Relaxed surfaces of Pd12Co4S7 (I-43m)

Miller indices refer to the conventional cell with roughly a = 8.7 Å. A slab's termination, or an adsorbate's site, needn't be the most stable one. Unless it was free, the lattice is the bulk crystal's, which may come from another functional.

A (110) slab (16 Co, 48 Pd and 28 S atoms), relaxed in r2SCAN with the first 32 atoms held:
92
Lattice="8.8457 0 0 0 12.5097 0 0 0 27.6938" pbc="T T F"
Co 3.464 0 12.076
Co 7.887 6.255 12.076
Pd 7.327 2.675 12.151
Pd 2.904 3.579 12.151
Pd 2.904 8.93 12.151
Pd 7.327 9.834 12.151
S 5.651 0 12.456
S 1.228 6.255 12.456
Pd 7.966 0 12.867
Pd 3.543 6.255 12.867
Pd 1.519 1.432 13.395
Pd 5.942 4.823 13.395
Pd 5.942 7.686 13.395
Pd 1.519 11.078 13.395
S 0 3.127 13.847
S 4.423 3.127 13.847
S 0 9.382 13.847
S 4.423 9.382 13.847
Pd 5.942 1.432 14.299
Pd 1.519 4.823 14.299
Pd 1.519 7.686 14.299
Pd 5.942 11.078 14.299
Pd 3.543 0 14.826
Pd 7.966 6.255 14.826
S 1.228 0 15.237
S 5.651 6.255 15.237
Pd 2.904 2.675 15.543
Pd 7.327 3.579 15.543
Pd 7.327 8.93 15.543
Pd 2.904 9.834 15.543
Co 7.887 0 15.618
Co 3.464 6.255 15.618
S 8.558 2.042 7.365
S 8.558 10.468 7.365
S 0.738 6.255 7.453
Pd 0.515 4.049 8.133
Pd 0.515 8.46 8.133
Pd 1.705 1.398 8.252
Pd 1.705 11.111 8.252
Pd 8.02 0 8.508
S 5.654 0 8.859
Pd 2.35 6.255 9.124
Co 3.536 0 9.408
Pd 7.363 2.562 9.358
Pd 2.871 3.643 9.398
Co 8.443 6.255 9.351
Pd 2.871 8.867 9.398
Pd 7.363 9.948 9.358
S 7.452 4.612 10.517
S 4.18 6.255 10.533
S 7.452 7.898 10.517
S 3.275 1.771 10.615
S 3.275 10.738 10.615
Co 5.458 1.324 10.667
Pd 5.232 4.146 10.746
Pd 5.232 8.364 10.746
Co 5.458 11.185 10.667
S 8.799 0 10.757
Pd 0.901 2.075 10.799
Co 0.88 4.729 10.799
Co 0.88 7.781 10.799
Pd 0.901 10.435 10.799
S 4.375 0 16.937
Pd 5.323 2.075 16.895
Pd 0.809 4.146 16.948
Co 5.302 4.729 16.895
Co 5.302 7.781 16.895
Pd 0.809 8.363 16.948
Pd 5.323 10.435 16.895
Co 1.035 1.324 17.028
Co 1.035 11.186 17.028
S 7.698 1.772 17.078
S 7.698 10.738 17.078
S 3.028 4.612 17.176
S 8.602 6.255 17.161
S 3.028 7.898 17.176
Co 7.957 0 18.286
Pd 2.94 2.562 18.335
Pd 7.294 3.643 18.295
Co 4.02 6.255 18.343
Pd 7.294 8.867 18.295
Pd 2.94 9.947 18.335
Pd 6.772 6.255 18.571
S 1.228 0 18.838
Pd 3.596 0 19.187
Pd 6.127 1.398 19.442
Pd 6.127 11.111 19.442
Pd 4.938 4.05 19.562
Pd 4.938 8.46 19.562
S 5.16 6.255 20.241
S 4.134 2.042 20.329
S 4.134 10.467 20.329

A (111) slab (16 Co, 48 Pd and 28 S atoms, net moment 2.3 μB), relaxed in r2SCAN with the first 40 atoms held:
92
Lattice="12.5097 0 0 6.2549 10.8338 0 0 0 23.8957" pbc="T T F"
S 6.255 3.611 9.977
S 3.127 1.806 10.403
S 9.382 1.806 10.403
S 6.255 7.223 10.403
Pd 6.255 0.522 10.695
Pd 3.579 5.156 10.695
Pd 8.93 5.156 10.695
Pd 11.078 3.307 10.91
Pd 13.941 3.307 10.91
Pd 8.403 7.941 10.91
Pd 16.617 7.941 10.91
Pd 9.834 10.42 10.91
Pd 15.185 10.42 10.91
Co 12.51 5.656 10.956
Co 11.153 8.006 10.956
Co 13.866 8.006 10.956
Co 0 0 11.295
Pd 4.823 2.785 11.649
Pd 7.686 2.785 11.649
Pd 6.255 5.264 11.649
S 12.51 2.006 12.247
S 7.992 9.831 12.247
S 17.028 9.831 12.247
S 12.51 7.223 12.53
S 6.255 0 12.956
S 3.127 5.417 12.956
S 9.382 5.417 12.956
Pd 12.51 4.133 13.248
Pd 9.834 8.767 13.248
Pd 15.185 8.767 13.248
Pd 4.107 0.718 13.464
Pd 8.403 0.718 13.464
Co 1.356 0.783 13.51
Co 11.153 0.783 13.51
Pd 2.675 3.198 13.464
Pd 9.834 3.198 13.464
Pd 4.823 6.918 13.464
Pd 7.686 6.918 13.464
Co 6.255 9.268 13.51
Co 6.255 3.611 13.849
S 4.415 2.549 7.145
S 8.095 2.549 7.145
S 6.255 5.736 7.145
S 0 0 7.573
S 12.51 3.566 7.708
S 9.343 9.051 7.708
S 15.676 9.051 7.708
Pd 2.671 1.542 8.202
Pd 9.839 1.542 8.202
Pd 6.255 7.749 8.202
Co 6.255 2.069 8.308
Co 4.92 4.382 8.308
Co 7.59 4.382 8.308
Pd 10.38 4.275 8.415
Pd 14.639 4.275 8.415
Pd 8.893 6.852 8.415
Pd 16.127 6.852 8.415
Pd 11.022 10.54 8.415
Pd 13.997 10.54 8.415
Co 12.51 7.223 8.823
Pd 12.51 1.7 9.066
Pd 7.727 9.984 9.066
Pd 17.292 9.984 9.066
S 10.749 6.206 9.613
S 14.271 6.206 9.613
S 12.51 9.256 9.613
Pd 11.101 6.409 14.167
Pd 13.918 6.409 14.167
Pd 12.51 8.849 14.167
Co 6.255 1.44 14.8
Co 4.374 4.697 14.8
Co 8.135 4.697 14.8
S 0 0 15.404
Pd 12.51 2.282 15.392
Pd 8.231 9.693 15.392
Pd 16.788 9.693 15.392
S 4.556 2.63 15.532
S 7.954 2.63 15.532
S 6.255 5.573 15.532
Pd 2.629 1.518 15.661
Pd 9.88 1.518 15.661
Pd 6.255 7.798 15.661
Pd 10.747 4.296 15.77
Pd 14.272 4.296 15.77
Pd 9.094 7.159 15.77
Pd 15.925 7.159 15.77
Pd 10.856 10.212 15.77
Pd 14.163 10.212 15.77
Co 12.51 7.223 16.3
S 12.51 5.129 16.894
S 10.696 8.269 16.894
S 14.323 8.269 16.894
